Relaxed structures from a DFT study of As on In's site near the interface of Al2O3 on In-terminated InAs(001)

They can include metastable forms and reference structures, such as a clean host or a free molecule. Learned potentials proposed many of the starting structures, and made any amorphous part.

A periodic cell (Al62As41H2In47O104, charge -1, net moment 1 μB), relaxed in r2SCAN:
256
Lattice="12.2171 0 0 0 12.2171 0 -0.1269 -0.2775 28.9809" pbc="T T T"
In 3.282 5.425 0.017
In 2.681 0.171 0.322
In 8.939 6.122 0.545
In 6.296 8.729 0.497
In 11.932 9.025 0.504
In 6.151 2.978 0.619
In 9.218 11.827 0.64
As 1.376 4.17 1.432
As 4.431 7.302 1.627
As 1.449 10.569 1.776
As 10.728 1.325 1.895
As 4.4 1.462 1.861
As 7.377 10.59 1.979
As 7.546 4.567 2.114
As 10.619 7.397 2.07
In 0.064 5.779 3.232
In 2.99 8.944 3.197
In 2.841 2.978 3.324
In 9.145 2.907 3.365
In 9.017 9.02 3.396
In 0.003 12.042 3.445
In 5.891 6.026 3.477
In 5.875 12.123 3.457
As 1.488 7.42 4.782
As 1.472 1.391 4.942
As 7.543 1.391 4.863
As 4.4 4.413 4.913
As 10.699 4.401 4.873
As 7.483 7.529 4.948
As 4.418 10.457 4.88
As 10.584 10.539 4.884
In 9.083 5.938 6.335
In 12.115 8.932 6.315
In 5.995 2.891 6.401
In 2.933 5.957 6.444
In 2.945 12.009 6.442
In 9.038 12.054 6.413
In 12.121 2.868 6.455
In 5.974 9.025 6.495
As 4.507 1.325 7.939
As 10.558 1.369 7.944
As 7.554 4.431 7.887
As 10.587 7.453 7.895
As 1.356 10.481 7.906
As 1.43 4.406 7.961
As 4.501 7.407 8.004
As 7.516 10.564 7.989
In 2.977 2.867 9.446
In 12.103 5.937 9.441
In 9.069 8.987 9.438
As 3.063 9.087 9.376
In 12.096 12.05 9.426
In 9.069 2.942 9.454
In 6.074 5.9 9.508
In 6.02 12.091 9.566
As 1.591 7.559 10.752
As 1.414 1.362 10.965
As 7.562 1.462 11.046
As 4.537 4.335 10.992
As 10.6 4.41 11.049
As 7.581 7.466 11.017
As 10.591 10.539 10.952
As 4.476 10.59 11.11
In 0.092 9.071 12.303
In 3.017 5.981 12.358
In 9.118 -0.102 12.493
In 6.046 9.009 12.532
In 2.972 -0.015 12.581
In 12.11 2.82 12.562
In 9.122 5.982 12.598
In 6.038 2.915 12.672
As 10.905 7.508 13.821
As 1.468 4.463 13.933
As 4.402 7.503 13.936
As 1.43 10.592 13.989
As 7.529 10.652 13.961
As 10.678 1.237 14.201
As 4.466 1.407 14.239
As 7.494 4.549 14.208
In 9.281 9.134 15.121
In 8.793 2.599 15.373
In 3.196 3.321 15.525
In 0.029 5.967 15.504
In 2.937 9.135 15.529
H 8.314 7.7 15.629
In 5.743 5.994 15.655
In 12.011 11.665 15.733
In 5.901 11.885 15.71
O 7.215 1.336 16.01
O 4.738 10.1 16.131
O 11.035 9.868 16.269
O 4.014 5.02 16.544
O 10.909 5.138 16.734
O 6.419 7.577 16.898
O 1.399 6.726 16.991
O 1.19 0.079 17.239
O 3.801 7.706 17.17
Al 5.183 8.775 17.213
O 2.382 2.632 17.338
O 8.347 9.809 17.277
O 8.94 2.672 17.431
O 1.759 9.636 17.497
Al 3.039 6.116 17.599
O 9.755 7.718 17.614
Al 7.975 8.078 17.584
Al 9.806 5.945 17.735
Al 7.268 1.367 17.775
O 11.467 1.805 17.813
O 8.155 5.338 17.809
O 6.02 0.087 17.947
Al 0.935 1.691 17.93
Al 10.728 9.198 17.86
Al 1.326 8.084 18.133
Al 1.863 11.154 18.397
O 8.664 0.471 18.46
Al 8.678 10.964 18.536
Al 8.218 3.787 18.574
O 5.723 9.637 18.608
Al 9.986 1.762 18.719
O 6.725 2.799 18.738
O 10.441 10.679 18.804
O 11.996 8.467 18.922
O 3.432 11.49 18.939
Al 2.94 3.148 18.957
O 2.609 4.884 18.966
Al 5.108 11.247 18.994
O 2.415 7.363 19.319
O 7.569 7.713 19.314
O 5.516 5.14 19.438
O 10.018 5.875 19.483
O 1.605 2.134 19.599
O 9.206 3.053 19.872
Al 6.377 6.519 19.901
O 0.788 11.537 19.891
Al 5.796 3.552 20.05
O 8.045 10.231 19.962
O 4.232 2.65 20.085
Al 6.576 9.172 20.196
Al 11.196 11.524 20.159
O 10.615 0.947 20.32
O 0.228 6.189 20.347
Al 1.942 5.712 20.428
O 5.27 7.838 20.354
O 11.552 3.4 20.494
Al 11.132 5.045 20.541
Al 3.56 7.926 20.542
Al 11.642 7.835 20.57
Al 9.069 6.62 20.834
O 5.552 10.797 20.77
Al 0.846 2.808 21.037
O 9.897 8.166 20.96
O 7.464 6.085 21.248
O 2.98 9.434 21.233
Al 1.538 -0.045 21.421
Al 10.095 2.406 21.372
Al 8.933 9.744 21.436
O 3.1 6.524 21.504
O 10.612 10.544 21.528
O 3.295 0.099 21.627
Al 4.227 1.657 21.639
O 6.695 3.594 21.578
O 1.723 4.242 21.577
O 5.926 1.096 21.66
O 10.113 5.531 21.878
O 7.359 8.817 21.937
Al 4.09 10.666 21.926
O 0.307 8.297 21.964
O 0.832 1.416 22.109
Al 6.6 11.747 22.244
O 8.769 1.686 22.352
O 8.28 11.176 22.353
Al 1.667 9.351 22.512
O 0.849 10.95 22.474
Al 7.074 2.187 22.608
Al 7.087 5.156 22.718
O 3.826 2.717 22.93
O 10.979 2.99 22.942
O 5.281 5.179 22.998
Al 4.037 6.424 22.968
Al 11.424 10.778 23.102
O 4.831 7.934 23.163
O 5.365 10.943 23.175
Al 1.51 4.593 23.357
O 0.137 5.628 23.408
Al 6.543 8.167 23.385
Al 8.982 0.212 23.454
O 10.854 0.23 23.506
O 8.462 4.344 23.519
Al 10.446 4.969 23.589
O 3.02 10.405 23.595
Al 12.074 1.714 23.652
O 7.157 0.588 23.79
Al 0.024 7.445 23.796
O 1.799 8.236 23.837
Al 4.789 3.742 23.918
O 2.851 5.585 24.044
O 7.236 6.629 23.968
O 6.339 2.859 24.18
O 11.498 9.38 24.172
O 1.08 3.154 24.272
O 10.474 6.742 24.289
Al 4.265 11.323 24.449
O 4.482 0.702 25.049
O 6.58 9.091 24.965
O 8.943 11.351 24.954
Al 8.347 3.634 25.125
Al 2.678 9.182 25.066
O 0.64 0.911 25.228
Al 6.492 1.292 25.332
O 10.076 4.156 25.338
Al 7.496 10.48 25.532
O 4.507 4.52 25.551
Al 3.42 5.958 25.73
O 0.381 7.532 25.683
Al 7.323 6.404 25.76
O 3.571 7.761 25.777
O 4.219 10.163 25.779
O 8.182 2.014 25.895
Al 1.318 2.473 25.877
Al 11.993 9.279 25.899
Al 10.452 6.907 26.02
O 1.445 10.158 25.997
O 7.261 4.628 26.156
Al 5.21 8.444 26.167
O 6.45 11.744 26.216
O 11.395 10.929 26.41
Al 0.691 11.788 26.403
O 5.835 6.863 26.524
O 8.748 7.111 26.483
Al 4.102 1.396 26.632
Al 9.712 11.177 26.557
O 5.649 2.246 26.706
O 2.772 2.398 26.74
Al 5.673 4.041 26.774
Al 10.903 4.043 26.873
O 10.73 8.448 26.924
O 8.43 9.968 26.926
O 0.181 3.136 27.014
O 2.295 5.652 27.054
O 11.407 5.726 27.059
Al 5.12 10.982 27.119
Al 0.765 6.607 27.162
Al 8.728 1.792 27.608
O 4.049 -0.025 27.74
O 9.51 0.218 27.708
O 5.52 9.397 27.715
Al 9.1 8.572 27.759
O 10.06 2.903 27.935
O 0.968 0.361 27.979
H 9.12 5.049 28.052
O 5.027 4.255 28.4
O 0.96 7.599 28.532
O 7.54 1.592 28.837
In 11.952 2.043 28.812
O 8.014 7.73 28.922
O 10.006 9.743 28.967

A periodic cell (Al62As41H2In47O104, charge -1, net moment 1 μB), relaxed in r2SCAN:
256
Lattice="12.2171 0 0 0 12.2171 0 -0.1269 -0.2775 28.9809" pbc="T T T"
In 3.285 5.439 0.024
In 2.683 0.156 0.326
In 8.94 6.122 0.547
In 6.298 8.736 0.501
In 11.933 9.022 0.512
In 6.152 2.984 0.626
In 9.226 11.826 0.644
As 1.376 4.185 1.434
As 4.439 7.308 1.646
As 1.446 10.566 1.793
As 10.733 1.325 1.904
As 4.402 1.454 1.856
As 7.38 10.595 1.982
As 7.55 4.57 2.124
As 10.618 7.396 2.074
In 0.072 5.796 3.248
In 2.988 8.942 3.22
In 2.836 2.967 3.314
In 9.151 2.912 3.378
In 9.01 9.016 3.401
In 5.893 6.019 3.5
In -0.002 12.039 3.467
In 5.878 12.126 3.466
As 1.495 7.425 4.81
As 1.475 1.395 4.948
As 7.548 1.395 4.875
As 4.39 4.393 4.905
As 10.706 4.409 4.883
As 4.42 10.466 4.897
As 10.576 10.526 4.891
As 7.484 7.532 4.964
In 5.997 2.904 6.41
In 9.102 5.957 6.354
In 12.141 8.971 6.365
In 9.046 12.052 6.423
In 12.135 2.88 6.469
In 2.96 5.956 6.472
In 5.998 9.058 6.517
In 2.972 12.044 6.464
As 10.555 1.386 7.946
As 7.569 4.437 7.894
As 10.616 7.441 7.928
As 1.354 10.571 7.93
As 4.54 1.335 7.968
As 1.417 4.42 7.99
As 4.596 7.368 8.004
As 7.524 10.592 8.023
As 2.355 8.306 8.66
In 2.968 2.865 9.443
In 9.072 8.975 9.437
In 9.022 2.9 9.456
In 12.039 5.865 9.538
In 12.101 12.116 9.458
In 6.136 5.896 9.56
In 5.947 12.02 9.65
As 1.504 7.458 10.814
As 4.268 10.417 10.85
As 10.593 10.554 10.941
As 1.439 1.371 11.011
As 4.551 4.324 10.991
As 7.532 1.428 11.05
As 10.521 4.331 11.1
As 7.585 7.5 11.064
In 0.085 9.098 12.309
In 3.034 5.954 12.373
In 5.944 9.13 12.409
In 3.102 -0.097 12.468
In 9.097 12.096 12.491
In 12.118 2.808 12.588
In 9.119 5.999 12.623
In 6.029 2.891 12.675
As 10.903 7.527 13.836
As 1.463 4.46 13.948
As 4.421 7.526 13.897
As 7.495 10.638 13.94
As 1.468 10.62 13.955
As 10.666 1.219 14.198
As 4.453 1.383 14.226
As 7.483 4.54 14.204
In 9.248 9.139 15.119
In 8.791 2.595 15.377
In 3.192 3.296 15.513
In 0.022 5.971 15.505
In 2.944 9.135 15.496
In 5.739 6.014 15.62
H 8.303 7.691 15.643
In 12.033 11.655 15.699
In 5.901 11.884 15.702
O 7.217 1.335 16.012
O 4.732 10.097 16.129
O 11.018 9.892 16.257
O 4.022 5.014 16.509
O 10.898 5.141 16.729
O 6.404 7.566 16.903
O 1.399 6.716 16.99
O 1.179 0.079 17.226
O 3.787 7.701 17.157
Al 5.171 8.77 17.21
O 2.389 2.626 17.337
O 8.321 9.814 17.262
O 8.943 2.677 17.43
O 1.755 9.636 17.476
Al 3.043 6.101 17.569
O 9.755 7.73 17.61
Al 7.968 8.077 17.574
Al 9.805 5.954 17.735
Al 7.265 1.363 17.776
O 11.468 1.816 17.814
O 8.155 5.344 17.816
Al 10.742 9.202 17.847
O 6.018 0.083 17.944
Al 0.934 1.692 17.925
Al 1.341 8.082 18.124
Al 1.859 11.152 18.381
O 8.665 0.47 18.454
Al 8.674 10.961 18.525
Al 8.217 3.789 18.573
O 5.709 9.632 18.607
Al 9.986 1.765 18.716
O 6.727 2.797 18.738
O 10.437 10.674 18.797
O 12.006 8.468 18.91
O 3.425 11.49 18.929
Al 2.942 3.146 18.955
O 2.618 4.886 18.952
Al 5.102 11.245 18.989
O 2.414 7.37 19.326
O 7.569 7.717 19.307
O 5.519 5.138 19.436
O 10.025 5.883 19.482
O 1.605 2.135 19.595
O 9.206 3.055 19.871
Al 6.381 6.518 19.893
O 0.785 11.538 19.879
Al 5.799 3.551 20.05
O 8.042 10.233 19.955
O 4.233 2.651 20.085
Al 6.575 9.171 20.191
Al 11.193 11.524 20.15
O 10.614 0.948 20.315
O 0.233 6.19 20.342
Al 1.949 5.718 20.417
O 5.273 7.835 20.355
O 11.552 3.401 20.494
Al 11.136 5.048 20.54
Al 3.564 7.926 20.544
Al 11.647 7.837 20.559
Al 9.073 6.623 20.833
O 5.55 10.8 20.765
Al 0.847 2.81 21.034
O 9.901 8.17 20.954
O 7.469 6.086 21.244
O 2.983 9.435 21.233
Al 1.537 -0.043 21.409
Al 10.096 2.408 21.37
Al 8.933 9.746 21.429
O 3.106 6.521 21.502
O 10.611 10.547 21.522
O 3.294 0.102 21.62
Al 4.228 1.659 21.639
O 6.697 3.595 21.578
O 1.727 4.244 21.569
O 5.926 1.098 21.66
O 10.116 5.533 21.876
O 7.36 8.819 21.932
Al 4.09 10.67 21.922
O 0.308 8.298 21.958
O 0.832 1.417 22.104
Al 6.601 11.748 22.241
O 8.281 11.178 22.349
O 8.77 1.687 22.351
Al 1.667 9.353 22.507
O 0.85 10.952 22.463
Al 7.075 2.187 22.608
Al 7.091 5.158 22.715
O 3.829 2.718 22.93
O 10.98 2.991 22.941
O 5.286 5.179 23
Al 4.041 6.423 22.966
Al 11.426 10.78 23.096
O 4.833 7.935 23.164
O 5.365 10.945 23.172
Al 1.514 4.595 23.351
O 0.141 5.629 23.406
Al 6.546 8.169 23.383
Al 8.983 0.212 23.452
O 10.856 0.231 23.503
O 8.464 4.346 23.519
Al 12.075 1.715 23.65
Al 10.448 4.969 23.587
O 3.018 10.41 23.594
O 7.158 0.588 23.79
Al 0.026 7.446 23.794
O 1.799 8.24 23.834
Al 4.792 3.743 23.919
O 2.854 5.586 24.044
O 7.24 6.631 23.965
O 6.342 2.859 24.181
O 11.501 9.385 24.17
O 1.083 3.155 24.269
O 10.477 6.743 24.288
Al 4.266 11.325 24.447
O 4.485 0.702 25.049
O 6.583 9.093 24.963
O 8.944 11.352 24.955
Al 8.346 3.635 25.125
Al 2.677 9.185 25.064
O 0.639 0.913 25.231
Al 6.493 1.292 25.333
O 10.076 4.157 25.339
Al 7.498 10.481 25.533
O 4.507 4.519 25.552
Al 3.424 5.961 25.729
O 0.384 7.536 25.682
Al 7.323 6.405 25.757
O 3.569 7.764 25.775
O 4.222 10.163 25.776
O 8.183 2.016 25.897
Al 1.319 2.477 25.875
Al 11.993 9.283 25.897
Al 10.452 6.908 26.018
O 1.445 10.162 25.999
O 7.259 4.629 26.156
Al 5.209 8.446 26.163
O 6.452 11.744 26.218
O 11.396 10.932 26.413
Al 0.691 11.793 26.409
O 5.832 6.863 26.517
O 8.748 7.112 26.483
Al 4.102 1.395 26.632
Al 9.713 11.18 26.559
O 5.648 2.246 26.709
O 2.771 2.396 26.739
Al 5.672 4.041 26.776
Al 10.905 4.045 26.872
O 10.73 8.45 26.92
O 8.431 9.97 26.928
O 0.183 3.138 27.015
O 2.3 5.657 27.057
O 11.409 5.728 27.058
Al 5.12 10.981 27.118
Al 0.767 6.611 27.161
Al 8.729 1.795 27.611
O 4.044 -0.03 27.736
O 9.51 0.22 27.712
O 5.519 9.395 27.715
Al 9.101 8.573 27.759
O 10.065 2.905 27.938
O 0.967 0.363 27.99
H 9.113 5.048 28.053
O 5.026 4.261 28.403
O 0.961 7.602 28.533
O 7.541 1.603 28.839
In 11.953 2.055 28.82
O 8.013 7.73 28.922
O 10.01 9.741 28.969

A periodic cell (Al62As41H2In47O104), relaxed in r2SCAN:
256
Lattice="12.2171 0 0 0 12.2171 0 -0.1269 -0.2775 28.9809" pbc="T T T"
In 3.277 5.446 0.022
In 2.681 0.183 0.33
In 6.3 8.751 0.505
In 11.931 9.038 0.499
In 6.152 2.999 0.615
In 8.933 6.138 0.551
In 9.216 11.837 0.639
As 1.377 4.196 1.45
As 4.432 7.323 1.636
As 1.452 10.578 1.782
As 10.723 1.34 1.899
As 4.389 1.506 1.867
As 7.389 10.602 2
As 7.539 4.585 2.128
As 10.61 7.42 2.076
In 0.066 5.818 3.236
In 2.997 8.956 3.213
In 9.15 2.933 3.368
In 2.845 3.02 3.354
In 9.028 9.036 3.428
In 0.01 12.065 3.443
In 5.867 12.155 3.438
In 5.887 6.05 3.485
As 1.444 7.487 4.801
As 1.476 1.411 4.947
As 7.534 1.42 4.858
As 10.698 4.435 4.876
As 4.39 10.523 4.872
As 10.61 10.556 4.902
As 4.387 4.484 4.965
As 7.468 7.551 4.976
In 9.102 5.976 6.347
In 5.989 2.917 6.399
In 12.118 2.887 6.441
In -0.001 9.097 6.425
In 9.064 12.098 6.385
In 2.867 6.034 6.466
In 5.99 9.146 6.457
In 2.838 11.967 6.49
As 4.478 1.336 7.895
As 10.589 1.369 7.942
As 7.597 4.414 7.88
As 10.626 7.492 7.885
As 1.444 4.397 7.971
As 4.525 7.502 7.996
As 7.587 10.572 7.98
As 1.618 10.313 8.094
In -0.022 11.957 9.268
In 12.091 5.916 9.412
In 3.006 2.866 9.47
In 9.077 2.9 9.459
In 6.106 5.894 9.47
In 9.099 8.964 9.468
In 6.02 12.09 9.453
As 3.874 8.206 10.27
As 1.558 7.523 10.8
As 1.378 1.342 10.911
As 10.626 10.576 10.901
As 7.529 1.426 11.026
As 4.53 4.375 10.998
As 7.583 7.458 11.032
As 4.472 10.536 11.005
As 10.595 4.39 11.056
In 0.069 9.105 12.304
In 2.918 5.906 12.435
In 9.114 12.091 12.448
In 2.905 -0.045 12.522
In 12.103 2.778 12.541
In 6.021 2.91 12.638
In 9.131 5.98 12.602
In 6.06 9.015 12.57
As 10.929 7.494 13.812
As 4.386 7.469 13.935
As 1.434 4.361 13.992
As 1.431 10.576 14.001
As 7.55 10.664 13.97
As 10.648 1.215 14.177
As 4.468 1.348 14.179
As 7.485 4.528 14.186
In 9.276 9.106 15.115
In 8.777 2.586 15.373
In 3.21 3.247 15.531
In 0.027 5.94 15.51
In 2.945 9.107 15.535
H 8.302 7.674 15.552
In 5.758 5.985 15.656
In 11.997 11.674 15.729
In 5.896 11.868 15.718
O 7.187 1.34 16.007
O 4.744 10.075 16.122
O 11.02 9.878 16.253
O 4.027 4.98 16.511
O 10.894 5.124 16.726
O 6.442 7.572 16.881
O 1.415 6.708 16.971
O 1.183 0.055 17.225
O 3.826 7.666 17.174
Al 5.193 8.755 17.213
O 2.396 2.592 17.345
O 8.349 9.799 17.274
O 8.937 2.663 17.421
O 1.763 9.606 17.475
Al 3.052 6.081 17.579
O 9.742 7.709 17.583
Al 7.969 8.08 17.614
Al 9.789 5.934 17.722
Al 7.253 1.358 17.775
O 11.461 1.768 17.79
O 8.14 5.322 17.781
Al 10.717 9.194 17.845
O 6.008 0.073 17.938
Al 0.931 1.666 17.934
Al 1.319 8.058 18.127
O 8.654 0.462 18.447
Al 1.858 11.126 18.384
Al 8.675 10.957 18.536
Al 8.208 3.779 18.566
O 5.734 9.626 18.602
Al 9.982 1.751 18.71
O 6.715 2.792 18.733
O 10.439 10.673 18.796
O 11.986 8.454 18.901
O 3.427 11.463 18.917
Al 2.933 3.132 18.965
O 2.608 4.872 18.951
Al 5.104 11.23 18.993
O 2.403 7.357 19.321
O 7.566 7.697 19.328
O 5.513 5.134 19.432
O 9.995 5.866 19.47
O 1.589 2.126 19.598
O 9.196 3.04 19.86
Al 6.362 6.512 19.919
O 0.786 11.527 19.877
O 8.041 10.222 19.959
O 4.227 2.643 20.089
Al 5.792 3.546 20.051
Al 6.567 9.17 20.209
Al 11.193 11.515 20.154
O 10.611 0.94 20.308
O 0.217 6.184 20.328
Al 1.934 5.708 20.418
O 5.259 7.837 20.351
O 11.541 3.397 20.47
Al 11.119 5.042 20.528
Al 3.548 7.921 20.543
Al 11.638 7.832 20.562
Al 9.057 6.62 20.828
O 5.544 10.787 20.766
O 9.892 8.164 20.946
Al 0.827 2.805 21.037
O 2.973 9.431 21.233
O 7.456 6.084 21.258
Al 1.535 -0.05 21.412
Al 10.088 2.401 21.364
Al 8.929 9.741 21.438
O 3.094 6.514 21.5
O 10.607 10.54 21.525
O 3.292 0.093 21.616
Al 4.222 1.652 21.645
O 6.69 3.593 21.578
O 1.71 4.239 21.568
O 5.921 1.094 21.66
O 10.109 5.534 21.869
O 7.354 8.815 21.94
Al 4.084 10.66 21.929
O 0.303 8.291 21.957
O 0.828 1.409 22.104
O 8.764 1.685 22.348
Al 6.598 11.75 22.252
O 8.276 11.176 22.352
Al 1.659 9.348 22.509
O 0.844 10.947 22.465
Al 7.07 2.187 22.608
Al 7.081 5.157 22.727
O 3.821 2.713 22.934
O 10.984 2.986 22.922
O 5.274 5.178 22.998
Al 4.029 6.422 22.966
Al 11.421 10.779 23.1
O 4.824 7.934 23.156
O 5.359 10.945 23.176
Al 1.5 4.593 23.351
O 0.128 5.629 23.406
Al 6.535 8.168 23.391
Al 8.979 0.213 23.453
O 10.851 0.229 23.504
O 8.461 4.348 23.519
Al 12.071 1.711 23.649
Al 10.44 4.977 23.584
O 3.015 10.406 23.596
O 7.153 0.591 23.792
Al 0.017 7.445 23.797
O 1.791 8.238 23.838
Al 4.782 3.743 23.919
O 2.84 5.585 24.042
O 7.226 6.63 23.977
O 6.335 2.862 24.181
O 11.496 9.382 24.172
O 1.072 3.154 24.271
O 10.468 6.747 24.29
Al 4.259 11.326 24.451
O 6.573 9.095 24.97
O 8.937 11.355 24.956
O 4.48 0.703 25.058
Al 8.345 3.639 25.126
Al 2.673 9.184 25.066
O 0.636 0.912 25.233
Al 6.488 1.297 25.335
O 10.078 4.153 25.332
Al 7.491 10.484 25.537
O 4.501 4.528 25.551
Al 3.407 5.96 25.727
O 0.374 7.534 25.687
Al 7.321 6.411 25.769
O 3.57 7.761 25.775
O 4.213 10.167 25.785
O 8.177 2.02 25.898
Al 1.315 2.476 25.877
Al 11.989 9.285 25.899
Al 10.451 6.914 26.022
O 1.441 10.161 26.003
O 7.259 4.634 26.159
Al 5.206 8.448 26.177
O 6.448 11.75 26.223
O 11.391 10.934 26.414
Al 0.687 11.792 26.411
O 5.839 6.872 26.544
O 8.748 7.118 26.491
Al 4.099 1.404 26.637
Al 9.708 11.187 26.557
O 5.645 2.256 26.713
O 2.766 2.401 26.744
Al 5.668 4.053 26.775
Al 10.904 4.046 26.866
O 10.732 8.453 26.932
O 8.428 9.977 26.931
O 0.182 3.14 27.021
O 2.291 5.658 27.061
O 11.399 5.728 27.063
Al 5.113 10.99 27.121
Al 0.757 6.611 27.168
Al 8.723 1.801 27.61
O 9.507 0.228 27.712
O 5.512 9.408 27.725
O 4.046 -0.016 27.752
Al 9.099 8.58 27.76
O 10.058 2.912 27.934
O 0.96 0.368 27.993
H 9.098 5.042 28.07
O 5.019 4.272 28.402
O 0.954 7.59 28.549
O 7.542 1.608 28.848
In 11.938 2.052 28.81
O 8.012 7.745 28.93
O 10.006 9.754 28.973
